Relaxed point defects in MgZnTeSe (P3m1)

Each is one defect in a periodic cell, named by the atoms that it adds and removes. Nearby atoms may have rearranged, and its site needn't be the most stable one. Unless it was free, the lattice is the bulk crystal's, which may come from another functional.

Li in place of one Mg atom (LiMg11Se12Te12Zn12, charge +1), relaxed in r2SCAN:
48
Lattice="8.5578 0 -6.9759 -4.2789 7.4113 -6.9759 4.2789 7.4113 6.9759" pbc="T T T"
Li 4.258 7.119 -12.929
Te 6.398 3.81 -9.972
Te 4.311 7.386 -9.887
Zn 4.283 9.945 -9.906
Te 0.07 7.548 -9.723
Te 6.517 11.192 -9.687
Mg 6.45 3.523 -7.234
Mg 4.362 7.309 -7.01
Mg 0.04 7.407 -6.919
Mg 6.397 11.095 -6.827
Mg 2.097 11.171 -6.809
Se 4.333 2.449 -6.26
Se 6.483 5.988 -6.273
Se -2.06 6.129 -6.312
Se 2.195 6.16 -6.296
Se 8.548 9.803 -6.259
Se 4.239 9.803 -6.25
Se -0.041 9.881 -6.19
Se 6.293 13.529 -6.203
Zn -1.997 6.259 -3.903
Zn 2.207 6.293 -3.853
Zn 4.337 2.533 -3.812
Zn 6.436 6.23 -3.817
Zn 4.278 9.948 -3.761
Zn 8.543 9.939 -3.821
Zn 6.311 13.586 -3.785
Zn 10.39 6.12 -3.749
Zn 0.047 9.921 -3.741
Te 2.201 3.824 -2.993
Te 0.065 7.458 -2.839
Te 4.311 7.469 -2.846
Te 8.483 7.506 -2.764
Te 6.422 11.148 -2.83
Te 2.14 11.202 -2.798
Te 6.369 3.828 -2.709
Se 0.045 1.86 -0.227
Mg 2.159 3.568 -0.231
Mg 0.002 7.337 -0.021
Mg 4.219 7.338 -0.023
Mg 2.146 11.085 0.035
Mg 6.444 11.083 -0.005
Mg 8.464 7.361 0.115
Se 4.294 9.81 0.672
Se 2.097 6.031 0.789
Se 6.301 6.225 0.981
Zn 4.305 10.041 3.086
Zn 6.456 6.344 3.494
Te 4.252 7.803 4.502

Li in place of one Mg atom (LiMg23Se24Te24Zn24, charge -1), relaxed in r2SCAN:
96
Lattice="0 0 13.9518 12.8367 7.4113 0 0 14.8226 0" pbc="T T T"
Mg 2.101 3.684 0.034
Mg 4.278 7.408 0.015
Mg 8.59 7.386 0.034
Mg 6.419 11.112 0.02
Mg 10.732 11.096 0.034
Mg 2.14 11.154 0.034
Mg 4.243 14.795 0.034
Mg 8.556 14.82 0.016
Mg 12.835 14.823 0.02
Mg 6.414 18.523 0.021
Mg 10.693 18.567 0.035
Li -0.001 -0.001 0.062
Se 2.141 6.177 0.761
Se 6.411 6.174 0.762
Se 10.7 6.177 0.754
Se 4.279 9.873 0.761
Se 8.556 9.879 0.761
Se 12.835 9.874 0.754
Se 2.133 13.586 0.753
Se 6.422 13.586 0.761
Se 10.691 13.588 0.761
Se 4.277 17.289 0.76
Se 8.555 17.285 0.762
Se 12.834 17.29 0.761
Zn 0.005 2.461 3.176
Zn 4.273 2.466 3.227
Zn 2.142 6.17 3.23
Zn 6.428 6.182 3.231
Zn 10.71 6.187 3.176
Zn 0.001 9.892 3.228
Zn 4.274 9.888 3.23
Zn 8.567 9.88 3.228
Zn 2.13 13.592 3.175
Zn 6.413 13.595 3.23
Zn 10.7 13.58 3.23
Zn 8.568 17.3 3.231
Te 0.005 0.002 4.158
Te 2.139 3.704 4.165
Te 6.421 3.706 4.16
Te 0.003 7.413 4.16
Te 4.282 7.413 4.163
Te 8.567 7.41 4.165
Te 2.142 11.123 4.164
Te 6.422 11.12 4.16
Te 10.706 11.114 4.164
Te 4.275 14.821 4.164
Te 8.562 14.824 4.163
Te 10.701 18.537 4.164
Mg 2.135 3.702 6.982
Mg 6.414 3.702 6.981
Mg 4.278 7.41 6.982
Mg 8.559 7.408 6.982
Mg 12.835 7.41 6.975
Mg 2.138 11.118 6.982
Mg 6.419 11.114 6.982
Mg 10.698 11.114 6.981
Mg 4.274 14.819 6.981
Mg 8.556 14.821 6.982
Mg 12.835 14.824 6.982
Mg 10.696 18.53 6.981
Se 4.277 2.468 7.74
Se 2.138 6.177 7.737
Se 6.415 6.173 7.737
Se 10.693 6.173 7.729
Se 4.279 9.879 7.736
Se 8.557 9.88 7.741
Se 12.835 9.883 7.729
Se 2.14 13.584 7.729
Se 6.418 13.585 7.737
Se 10.696 13.588 7.737
Se 8.554 17.291 7.737
Se 12.835 17.292 7.741
Zn 0.001 2.411 10.208
Zn 4.269 2.465 10.218
Zn 2.14 6.164 10.213
Zn 6.434 6.183 10.214
Zn 10.751 6.208 10.209
Zn 0.001 9.896 10.218
Zn 4.269 9.894 10.213
Zn 8.571 9.879 10.218
Zn 2.087 13.621 10.209
Zn 6.407 13.596 10.213
Zn 10.701 13.576 10.213
Zn 8.571 17.305 10.214
Te 2.132 3.7 11.143
Te 6.418 3.706 11.142
Te 0.003 7.415 11.142
Te 4.282 7.414 11.137
Te 8.572 7.41 11.144
Te 2.14 11.131 11.143
Te 6.423 11.119 11.141
Te 10.71 11.112 11.143
Te 4.27 14.82 11.144
Te 8.561 14.825 11.138
Te 10.702 18.542 11.144
Te 0.002 0.002 11.194

One Se vacancy (Mg12Se11Te12Zn12, charge +2), relaxed in r2SCAN:
47
Lattice="8.5578 0 -6.9759 -4.2789 7.4113 -6.9759 4.2789 7.4113 6.9759" pbc="T T T"
Zn 4.293 9.892 -9.962
Te 6.414 3.707 -9.822
Te 4.291 7.344 -9.794
Te -0.009 7.411 -9.803
Te 6.49 11.156 -9.779
Mg 5.844 4.021 -7.189
Mg 0.031 7.384 -7.016
Mg 4.259 7.429 -6.942
Mg 2.157 11.11 -6.942
Mg 6.4 11.088 -6.937
Se 4.207 2.42 -6.207
Se -2.079 6.134 -6.211
Se 2.152 6.148 -6.242
Se 6.421 6.232 -6.189
Se 0.042 9.832 -6.185
Se 4.271 9.877 -6.218
Se 8.558 9.9 -6.237
Se 6.348 13.557 -6.185
Zn -2.088 6.186 -3.754
Zn 2.16 6.206 -3.791
Zn 8.541 9.894 -3.786
Zn 4.278 2.433 -3.75
Zn 6.428 6.249 -3.718
Zn 0.045 9.859 -3.715
Zn 4.288 9.897 -3.739
Zn 6.384 13.574 -3.715
Te 2.154 3.722 -2.85
Te 6.362 3.754 -2.819
Te 0.021 7.401 -2.833
Te 4.27 7.429 -2.814
Te 8.575 7.438 -2.835
Te 2.152 11.127 -2.815
Te 6.426 11.113 -2.813
Mg 2.696 4.025 -0.206
Mg -0.007 14.162 -0.212
Mg -0.009 7.445 -0.038
Mg 8.513 7.379 -0.038
Mg 4.285 7.459 0.002
Mg 2.175 11.067 0.007
Mg 6.354 11.092 0.006
Se 6.383 6.161 0.743
Se 2.128 6.243 0.774
Se 4.272 9.871 0.824
Zn 2.131 6.21 3.233
Zn 6.444 6.163 3.195
Zn 4.289 9.897 3.273
Te 4.297 7.418 4.128

One Se vacancy (Mg12Se11Te12Zn12, charge -2), relaxed in r2SCAN:
47
Lattice="8.5578 0 -6.9759 -4.2789 7.4113 -6.9759 4.2789 7.4113 6.9759" pbc="T T T"
Te 4.281 7.641 -9.98
Te 6.273 11.059 -9.894
Te 0.02 7.41 -9.774
Te 6.463 3.685 -9.591
Mg 4.255 7.505 -7.126
Mg 6.458 11.197 -7.041
Mg 2.168 3.678 -6.939
Mg -0.036 7.383 -6.927
Mg 8.571 7.35 -6.903
Mg 6.654 3.672 -6.551
Se 2.174 6.178 -6.25
Se 6.593 13.69 -6.285
Se 4.322 2.471 -6.17
Se 6.34 6.25 -6.207
Se 0.041 9.839 -6.175
Se 4.309 9.948 -6.211
Se 8.555 9.86 -6.172
Se -2.051 6 -6.126
Zn 8.331 2.882 -4.584
Zn 2.127 6.163 -3.758
Zn 6.493 13.66 -3.803
Zn 4.236 2.507 -3.676
Zn 6.36 6.203 -3.718
Zn -0.053 9.899 -3.72
Zn 4.284 9.926 -3.735
Zn 8.615 9.899 -3.659
Zn -2.17 6.155 -3.648
Te 2.071 3.706 -2.796
Te 0.002 7.42 -2.769
Te 8.567 7.391 -2.832
Te 4.235 7.458 -2.797
Te 2.117 11.148 -2.816
Te 6.443 11.17 -2.813
Te 6.328 3.77 -2.713
Mg 4.205 7.252 0.035
Mg 8.652 7.415 0.013
Mg 2.169 11.017 0.011
Mg 0.4 0.369 0.076
Mg 1.8 3.055 0.105
Mg 6.39 3.732 0.061
Se 2.069 5.904 0.675
Se 4.299 9.764 0.744
Se 6.464 6.208 0.77
Zn 2.152 6.106 3.134
Zn 6.409 6.243 3.248
Zn 4.26 9.848 3.227
Te 4.231 7.374 4.143

One Se vacancy (Mg12Se11Te12Zn12, charge -1, atomic moments summing to 0.3 μB), relaxed in r2SCAN:
47
Lattice="8.5578 0 -6.9759 -4.2789 7.4113 -6.9759 4.2789 7.4113 6.9759" pbc="T T T"
Te 4.276 7.61 -9.988
Te 6.283 11.044 -9.925
Te 0.025 7.398 -9.779
Te 6.443 3.688 -9.598
Mg 4.273 7.475 -7.107
Mg 6.434 11.164 -7.057
Mg 2.164 3.682 -6.951
Mg 0.014 7.368 -6.938
Mg 8.581 7.397 -6.921
Mg 6.612 3.66 -6.601
Se 6.54 13.666 -6.289
Se 4.308 2.464 -6.166
Se 2.192 6.165 -6.215
Se 6.383 6.231 -6.227
Se -0.001 9.848 -6.224
Se 4.287 9.927 -6.235
Se 8.551 9.892 -6.18
Se -2.072 6.08 -6.139
Zn 8.429 2.683 -4.58
Zn -0.033 9.905 -3.757
Zn 4.283 9.908 -3.757
Zn 6.473 13.626 -3.808
Zn 4.239 2.496 -3.676
Zn -2.157 6.155 -3.652
Zn 2.131 6.159 -3.719
Zn 6.376 6.2 -3.741
Zn 8.591 9.901 -3.674
Te 6.418 3.719 -2.844
Te 0.004 7.434 -2.785
Te 4.254 7.442 -2.796
Te 8.558 7.401 -2.823
Te 2.126 11.123 -2.819
Te 6.425 11.157 -2.816
Te 2.085 3.697 -2.723
Mg 6.391 3.716 -0.027
Mg 4.23 7.318 0.034
Mg 8.6 7.413 0.016
Mg 2.157 11.066 0.01
Mg 0.239 0.253 0.14
Mg 1.849 3.323 0.194
Se 2.094 6.001 0.74
Se 6.435 6.179 0.772
Se 4.29 9.816 0.778
Zn 2.156 6.131 3.217
Zn 6.417 6.204 3.256
Zn 4.257 9.873 3.258
Te 4.265 7.4 4.205

One Se vacancy (Mg12Se11Te12Zn12, charge -3, atomic moments summing to 0.3 μB), loosely relaxed in r2SCAN:
47
Lattice="8.5578 0 -6.9759 -4.2789 7.4113 -6.9759 4.2789 7.4113 6.9759" pbc="T T T"
Te 4.293 7.649 -9.949
Te 0.01 7.426 -9.761
Te 6.369 11.084 -9.768
Te 6.437 3.707 -9.687
Mg 4.291 7.443 -7.108
Mg 2.164 11.134 -6.957
Mg 6.486 11.19 -6.973
Mg 2.105 3.708 -6.944
Mg 8.543 7.287 -6.916
Mg -0.093 7.427 -6.914
Mg 6.673 3.39 -6.69
Se 4.209 2.48 -6.165
Se -2.176 6.107 -6.2
Se 6.35 6.102 -6.242
Se 2.131 6.201 -6.248
Se 8.556 9.801 -6.174
Se 4.332 9.9 -6.201
Se 6.551 13.671 -6.239
Se 0.106 9.866 -6.14
Zn 8.502 2.967 -4.739
Zn 6.374 6.123 -3.759
Zn 6.498 13.678 -3.767
Zn 4.244 2.532 -3.674
Zn -2.215 6.169 -3.731
Zn 2.123 6.159 -3.748
Zn -0.018 9.91 -3.676
Zn 4.287 9.907 -3.729
Zn 8.61 9.868 -3.678
Te 2.081 3.716 -2.753
Te -0.018 7.403 -2.787
Te 4.265 7.429 -2.807
Te 8.562 7.365 -2.831
Te 2.154 11.149 -2.785
Te 6.445 11.162 -2.813
Te 6.391 3.711 -2.746
Mg 4.223 7.279 0.041
Mg 8.655 7.438 0.027
Mg 0.166 0.612 0.089
Mg 2.126 11.078 0.054
Mg 1.862 3.115 0.208
Se 2.101 5.949 0.696
Se 4.261 9.799 0.743
Se 6.473 6.198 0.764
Zn 2.179 6.091 3.168
Zn 6.41 6.231 3.245
Zn 4.269 9.864 3.233
Te 4.249 7.394 4.137

One Te vacancy (Mg12Se12Te11Zn12, charge +2), relaxed in r2SCAN:
47
Lattice="8.5578 0 -6.9759 -4.2789 7.4113 -6.9759 4.2789 7.4113 6.9759" pbc="T T T"
Mg 4.275 7.4 -13.893
Te 6.406 3.666 -9.782
Te -0.016 7.457 -9.79
Te 6.478 11.118 -9.79
Mg 6.391 3.698 -6.979
Mg 0.007 7.421 -6.982
Mg 6.423 11.091 -6.987
Mg 2.121 3.688 -6.916
Mg 8.565 7.407 -6.912
Mg 2.125 11.127 -6.921
Se 4.273 2.461 -6.255
Se -0.011 9.873 -6.255
Se 6.391 13.574 -6.252
Se 8.55 2.473 -6.231
Se 6.436 6.147 -6.228
Se -2.128 6.16 -6.228
Se 2.089 6.154 -6.201
Se 4.278 9.921 -6.214
Se 8.552 9.883 -6.249
Mg 4.266 7.41 -5.931
Zn 8.568 3.057 -3.922
Zn -1.629 5.887 -3.914
Zn 5.929 13.313 -3.933
Zn 4.258 2.49 -3.823
Zn 6.483 6.15 -3.752
Zn 0.034 9.904 -3.825
Zn 8.568 9.872 -3.818
Zn 2.069 6.155 -3.719
Zn 4.289 9.971 -3.736
Te 4.285 7.424 -2.895
Te 2.126 3.695 -2.836
Te 6.377 3.689 -2.785
Te 8.575 7.418 -2.844
Te -0.008 7.478 -2.774
Te 2.134 11.141 -2.836
Te 6.474 11.111 -2.78
Mg 2.146 3.712 -0.021
Mg 4.267 7.402 0.003
Mg 8.52 7.413 -0.031
Mg 2.139 11.087 -0.02
Se 2.146 6.165 0.756
Se 6.4 6.185 0.753
Se 4.261 9.858 0.756
Zn 2.178 6.2 3.221
Zn 6.386 6.204 3.216
Zn 4.28 9.837 3.22
Te 4.284 7.41 4.215

One Te vacancy (Mg12Se12Te11Zn12, charge -2), relaxed in r2SCAN:
47
Lattice="8.5578 0 -6.9759 -4.2789 7.4113 -6.9759 4.2789 7.4113 6.9759" pbc="T T T"
Zn 5.897 6.168 -10.867
Zn 3.452 6.219 -10.849
Te 0.188 7.378 -9.868
Te 6.436 3.693 -9.786
Te 6.288 11.013 -9.774
Zn 4.107 8.997 -9.559
Mg 4.212 7.617 -7.205
Mg 0.013 7.46 -7.1
Mg 2.163 3.762 -6.995
Mg 8.47 7.409 -7.035
Mg 6.462 11.194 -6.985
Mg 6.472 3.664 -6.933
Se -2.101 6.188 -6.372
Se 6.291 6.219 -6.284
Se 2.16 6.256 -6.259
Se 4.262 2.496 -6.196
Se -0.02 9.913 -6.226
Se 8.556 9.862 -6.185
Se 6.526 13.642 -6.203
Se 8.537 2.411 -6.117
Se 4.291 10.012 -6.141
Zn 6.326 6.165 -3.774
Zn 2.01 6.25 -3.772
Zn 4.274 2.45 -3.676
Zn 8.564 9.845 -3.665
Zn -0.097 9.877 -3.732
Zn 4.329 10.021 -3.682
Te -0.273 7.365 -2.902
Te 2.114 3.75 -2.831
Te 6.429 3.696 -2.829
Te 8.512 7.361 -2.795
Te 4.206 7.493 -2.822
Te 2.087 11.127 -2.831
Te 6.514 11.279 -2.825
Mg 0.036 0.068 -0.105
Mg 2.031 3.646 0.027
Mg 6.394 3.757 -0.029
Mg 4.25 7.415 0.014
Mg 2.119 11.122 -0.014
Mg 8.614 7.421 0.08
Se 2.071 6.169 0.724
Se 4.285 9.908 0.729
Se 6.418 6.218 0.763
Zn 2.069 6.066 3.224
Zn 4.276 9.883 3.22
Zn 6.524 6.239 3.27
Te 4.262 7.366 4.057

One Te vacancy (Mg12Se12Te11Zn12, charge -1, atomic moments summing to 0.5 μB), relaxed in r2SCAN:
47
Lattice="8.5578 0 -6.9759 -4.2789 7.4113 -6.9759 4.2789 7.4113 6.9759" pbc="T T T"
Zn 5.944 6.179 -10.789
Zn 3.518 6.944 -10.83
Zn 4.063 9.445 -10.743
Te 0.203 7.357 -9.874
Te 6.391 3.691 -9.816
Te 6.243 10.971 -9.821
Mg -0.024 7.432 -7.108
Mg 6.381 3.665 -7.002
Mg 8.503 7.415 -7.01
Mg 2.117 11.104 -6.957
Mg 6.47 11.191 -6.971
Se 8.526 2.443 -6.282
Se -2.136 6.185 -6.311
Se 4.25 2.468 -6.194
Se 6.409 6.135 -6.175
Se 2.064 6.159 -6.193
Se -0.027 9.873 -6.218
Se 8.545 9.855 -6.202
Se 4.305 9.956 -6.177
Se 6.573 13.645 -6.168
Mg 4.24 7.432 -5.906
Zn 4.23 2.413 -3.695
Zn 6.447 6.11 -3.67
Zn 1.9 6.151 -3.716
Zn -0.096 9.842 -3.733
Zn 8.491 9.873 -3.689
Zn 4.375 10.086 -3.668
Te 4.199 7.457 -2.897
Te 2.078 3.681 -2.822
Te 6.385 3.651 -2.791
Te -0.275 7.36 -2.843
Te 8.559 7.385 -2.773
Te 2.075 11.102 -2.834
Te 6.51 11.342 -2.846
Mg 6.427 11.098 -0.085
Mg 2.1 3.679 -0.004
Mg 4.28 7.392 0.02
Mg 2.106 11.12 -0.008
Mg 8.666 7.392 0.088
Se 2.101 6.163 0.709
Se 6.45 6.176 0.726
Se 4.266 9.875 0.703
Zn 2.074 6.059 3.207
Zn 6.554 6.2 3.235
Zn 4.226 9.857 3.189
Te 4.282 7.337 4.01
Mg 4.317 7.42 6.794

One Te vacancy (Mg12Se12Te11Zn12, charge -3, atomic moments summing to 0.4 μB), loosely relaxed in r2SCAN:
47
Lattice="8.5578 0 -6.9759 -4.2789 7.4113 -6.9759 4.2789 7.4113 6.9759" pbc="T T T"
Zn 3.207 6.588 -10.863
Zn 5.691 6.259 -10.707
Te 0.18 7.378 -9.869
Te 6.424 3.706 -9.808
Te 6.248 10.951 -9.822
Zn 3.875 8.683 -9.576
Mg 4.298 7.598 -7.171
Mg 0.015 7.433 -7.076
Mg 6.473 3.663 -6.981
Mg 2.181 3.776 -7.012
Mg 8.505 7.395 -7.034
Mg 6.439 11.154 -7.044
Se -2.115 6.211 -6.309
Se 6.496 13.609 -6.316
Se 8.547 2.432 -6.227
Se 4.271 2.486 -6.21
Se 6.348 6.189 -6.244
Se 2.183 6.255 -6.228
Se 0 9.898 -6.212
Se 8.555 9.862 -6.21
Se 4.31 10 -6.086
Zn 4.313 2.46 -3.686
Zn 6.357 6.151 -3.748
Zn 2.037 6.271 -3.743
Zn -0.089 9.854 -3.696
Zn 8.549 9.886 -3.693
Zn 4.372 10.047 -3.631
Te -0.226 7.344 -2.871
Te 2.14 3.738 -2.848
Te 6.462 3.687 -2.822
Te 8.539 7.391 -2.822
Te 4.244 7.497 -2.807
Te 2.096 11.132 -2.807
Te 6.541 11.349 -2.832
Mg 0.04 0.055 -0.109
Mg 2.065 3.644 -0.001
Mg 6.428 3.713 -0.032
Mg 4.269 7.412 0.017
Mg 8.613 7.415 0.027
Mg 2.118 11.163 0.014
Se 2.105 6.157 0.735
Se 4.295 9.916 0.718
Se 6.434 6.194 0.752
Zn 4.268 9.898 3.215
Zn 2.094 6.025 3.252
Zn 6.531 6.232 3.266
Te 4.279 7.376 4.042

One Mg vacancy (Mg11Se12Te12Zn12, charge -2), relaxed in r2SCAN:
47
Lattice="8.5578 0 -6.9759 -4.2789 7.4113 -6.9759 4.2789 7.4113 6.9759" pbc="T T T"
Te 6.447 3.718 -9.787
Te 0.014 7.402 -9.788
Te 4.286 7.418 -9.813
Te 6.42 11.124 -9.789
Mg 2.141 3.696 -6.955
Mg 4.272 7.4 -7.015
Mg 8.549 7.408 -6.955
Mg 2.132 11.103 -6.957
Mg 6.487 3.662 -6.939
Mg -0.071 7.356 -6.942
Mg 6.402 11.181 -6.94
Se 8.549 2.409 -6.26
Se -2.184 6.197 -6.25
Se 6.447 13.591 -6.258
Se 4.279 2.461 -6.209
Se 2.138 6.174 -6.207
Se 6.402 6.168 -6.206
Se -0.006 9.868 -6.216
Se 4.273 9.859 -6.205
Se 8.549 9.877 -6.21
Zn 8.592 2.479 -3.868
Zn -2.137 6.167 -3.856
Zn 6.422 13.604 -3.865
Zn 4.293 2.467 -3.728
Zn 2.128 6.17 -3.728
Zn 6.443 6.171 -3.726
Zn 0.008 9.893 -3.738
Zn 4.28 9.904 -3.725
Zn 8.583 9.905 -3.73
Te 2.14 3.7 -2.814
Te 6.447 3.694 -2.809
Te -0.011 7.412 -2.809
Te 4.285 7.413 -2.807
Te 8.577 7.418 -2.816
Te 2.142 11.138 -2.813
Te 6.427 11.137 -2.808
Mg 4.27 7.403 0.039
Mg 2.06 3.66 0.05
Mg 8.616 7.356 0.051
Mg 2.137 11.194 0.051
Se 2.13 6.165 0.757
Se 6.41 6.166 0.757
Se 4.271 9.876 0.752
Zn 4.283 9.785 3.243
Zn 2.24 6.22 3.251
Zn 6.352 6.247 3.25
Te 4.289 7.418 4.278

One Mg vacancy (Mg11Se12Te12Zn12, charge -1, atomic moments summing to 0.7 μB), relaxed in r2SCAN:
47
Lattice="8.5578 0 -6.9759 -4.2789 7.4113 -6.9759 4.2789 7.4113 6.9759" pbc="T T T"
Te 6.437 3.719 -9.784
Te 0.004 7.403 -9.783
Te 4.286 7.421 -9.803
Te 6.414 11.127 -9.787
Mg 4.278 7.405 -6.987
Mg 2.145 3.701 -6.946
Mg 6.496 3.669 -6.936
Mg -0.064 7.368 -6.927
Mg 8.556 7.412 -6.949
Mg 2.142 11.11 -6.946
Mg 6.418 11.185 -6.925
Se 8.559 2.399 -6.267
Se -2.192 6.206 -6.268
Se 4.288 2.47 -6.216
Se 2.138 6.178 -6.202
Se 6.414 6.17 -6.206
Se 0.002 9.876 -6.216
Se 4.286 9.872 -6.206
Se 8.558 9.88 -6.215
Se 6.48 13.608 -6.25
Zn 8.553 2.458 -3.884
Zn -2.157 6.15 -3.885
Zn 6.402 13.586 -3.868
Zn 4.27 2.461 -3.751
Zn -0.005 9.891 -3.751
Zn 2.121 6.166 -3.731
Zn 6.437 6.167 -3.737
Zn 4.278 9.901 -3.737
Zn 8.575 9.889 -3.746
Te 2.137 3.694 -2.805
Te 6.441 3.694 -2.803
Te -0.024 7.418 -2.812
Te 4.289 7.417 -2.806
Te 8.586 7.416 -2.804
Te 2.142 11.135 -2.802
Te 6.433 11.138 -2.804
Mg 4.286 7.411 0.034
Mg 2.072 3.663 0.055
Mg 8.637 7.374 0.059
Mg 2.145 11.191 0.064
Se 2.146 6.17 0.754
Se 6.43 6.176 0.751
Se 4.278 9.877 0.764
Zn 2.211 6.21 3.228
Zn 6.321 6.217 3.223
Zn 4.26 9.777 3.244
Te 4.293 7.407 4.314

One Zn vacancy (Mg12Se12Te12Zn11, charge -2), relaxed in r2SCAN:
47
Lattice="8.5578 0 -6.9759 -4.2789 7.4113 -6.9759 4.2789 7.4113 6.9759" pbc="T T T"
Te 6.412 3.709 -9.807
Te 0.018 7.437 -9.785
Te 4.278 7.55 -9.823
Te 6.32 11.058 -9.821
Mg 4.279 7.396 -7.068
Mg 6.414 11.124 -7.073
Mg 2.142 3.707 -6.962
Mg 6.476 3.671 -6.955
Mg -0.024 7.429 -6.961
Mg 8.539 7.381 -6.956
Mg 8.542 0.072 -6.948
Se 4.273 2.475 -6.211
Se 8.543 2.467 -6.239
Se -2.158 6.176 -6.206
Se 2.125 6.183 -6.211
Se 6.391 6.166 -6.196
Se 0 9.893 -6.194
Se 4.27 9.879 -6.219
Se 8.539 9.867 -6.214
Se 6.423 13.569 -6.205
Zn 4.289 9.901 -3.764
Zn 4.368 2.557 -3.703
Zn 6.395 6.081 -3.689
Zn -2.24 6.222 -3.695
Zn 2.133 6.195 -3.727
Zn 8.549 9.869 -3.731
Zn -0.066 9.956 -3.687
Zn 6.518 13.646 -3.704
Te 6.538 3.649 -2.853
Te 2.156 3.72 -2.818
Te -0.014 7.423 -2.811
Te 4.281 7.431 -2.808
Te 8.56 7.398 -2.813
Te 2.151 11.129 -2.809
Te 6.42 11.136 -2.813
Mg 6.397 3.698 -0.099
Mg 2.069 3.657 0.041
Mg 4.268 7.392 0.013
Mg 8.574 7.411 0.019
Mg 2.121 11.123 0.019
Se 2.135 6.165 0.774
Se 6.421 6.166 0.762
Se 4.272 9.876 0.762
Zn 6.444 6.2 3.244
Zn 2.165 6.076 3.288
Zn 4.295 9.883 3.256
Te 4.284 7.405 4.154

One Zn vacancy (Mg12Se12Te12Zn11, charge -1, atomic moments summing to 0.6 μB), relaxed in r2SCAN:
47
Lattice="8.5578 0 -6.9759 -4.2789 7.4113 -6.9759 4.2789 7.4113 6.9759" pbc="T T T"
Te 6.419 3.707 -9.805
Te 0.024 7.427 -9.785
Te 4.32 7.587 -9.815
Te 6.328 11.072 -9.778
Mg 2.147 3.709 -6.954
Mg 6.496 3.674 -6.961
Mg -0.018 7.419 -6.951
Mg 4.287 7.391 -7.047
Mg 8.533 7.386 -6.952
Mg 6.386 11.116 -6.963
Mg 8.559 0.086 -6.938
Se 4.292 2.482 -6.218
Se 8.562 2.478 -6.205
Se -2.154 6.182 -6.2
Se 2.132 6.182 -6.213
Se 6.397 6.163 -6.197
Se -0.007 9.896 -6.222
Se 4.249 9.87 -6.201
Se 8.535 9.87 -6.211
Se 6.433 13.586 -6.205
Zn -0.071 9.885 -3.753
Zn 4.386 2.518 -3.733
Zn 6.392 6.098 -3.705
Zn -2.226 6.205 -3.697
Zn 2.13 6.178 -3.738
Zn 4.263 9.894 -3.748
Zn 8.543 9.888 -3.731
Zn 6.522 13.66 -3.716
Te 2.181 3.69 -2.838
Te 6.581 3.662 -2.845
Te -0.012 7.41 -2.811
Te 4.275 7.422 -2.809
Te 8.542 7.417 -2.811
Te 2.101 11.127 -2.804
Te 6.407 11.162 -2.81
Mg 6.406 3.712 -0.076
Mg 2.068 3.657 0.002
Mg 4.27 7.396 0.01
Mg 8.578 7.421 0.022
Mg 2.12 11.129 0.038
Se 2.13 6.158 0.76
Se 6.426 6.176 0.76
Se 4.273 9.875 0.755
Zn 2.095 6.123 3.237
Zn 6.432 6.181 3.226
Zn 4.283 9.869 3.24
Te 4.27 7.374 4.154

One interstitial Se atom (Mg12Se13Te12Zn12, charge -2), loosely relaxed in r2SCAN:
49
Lattice="8.5578 0 -6.9759 -4.2789 7.4113 -6.9759 4.2789 7.4113 6.9759" pbc="T T T"
Te 6.348 3.767 -9.85
Te -0.006 7.436 -9.68
Te 4.24 7.422 -9.743
Te 6.438 11.123 -9.747
Mg 6.018 3.898 -7.071
Mg 8.511 7.211 -6.962
Mg 4.108 7.507 -6.952
Mg 6.566 11.181 -6.963
Mg -4.078 7.534 -6.787
Mg -0.246 7.525 -6.788
Se 8.065 2.724 -6.399
Se 0.451 10.135 -6.385
Se 1.996 6.217 -6.155
Se 6.239 6.281 -6.188
Se 8.491 9.662 -6.187
Se 4.449 9.942 -6.19
Se 6.497 13.648 -6.161
Se 4.076 2.539 -6.129
Se -2.155 8.64 -5.483
Zn 8.625 2.431 -4.008
Zn -2.169 6.262 -4.021
Zn -0.044 9.845 -3.982
Zn 2.099 6.141 -3.678
Zn 6.392 6.176 -3.724
Zn 4.285 9.904 -3.729
Zn 8.542 9.866 -3.728
Zn 6.397 13.617 -3.685
Zn 4.272 2.506 -3.637
Te 6.495 3.718 -2.871
Te 2.114 11.047 -2.866
Te -0.015 7.382 -2.774
Te 4.257 7.408 -2.772
Te 8.558 7.404 -2.77
Te 6.404 11.127 -2.76
Te 2.106 3.683 -2.71
Mg 6.77 3.91 -0.086
Mg 2.108 10.67 -0.081
Mg 4.298 7.235 0.058
Mg 8.657 7.519 0.065
Mg 6.227 11.154 0.068
Mg 2.124 3.443 0.191
Se 2.099 13.033 0.567
Se 2.129 6.039 0.814
Se 6.551 6.275 0.842
Se 4.268 9.68 0.839
Zn 2.17 6.162 3.294
Zn 6.452 6.167 3.336
Zn 4.233 9.856 3.332
Te 4.293 7.397 4.263
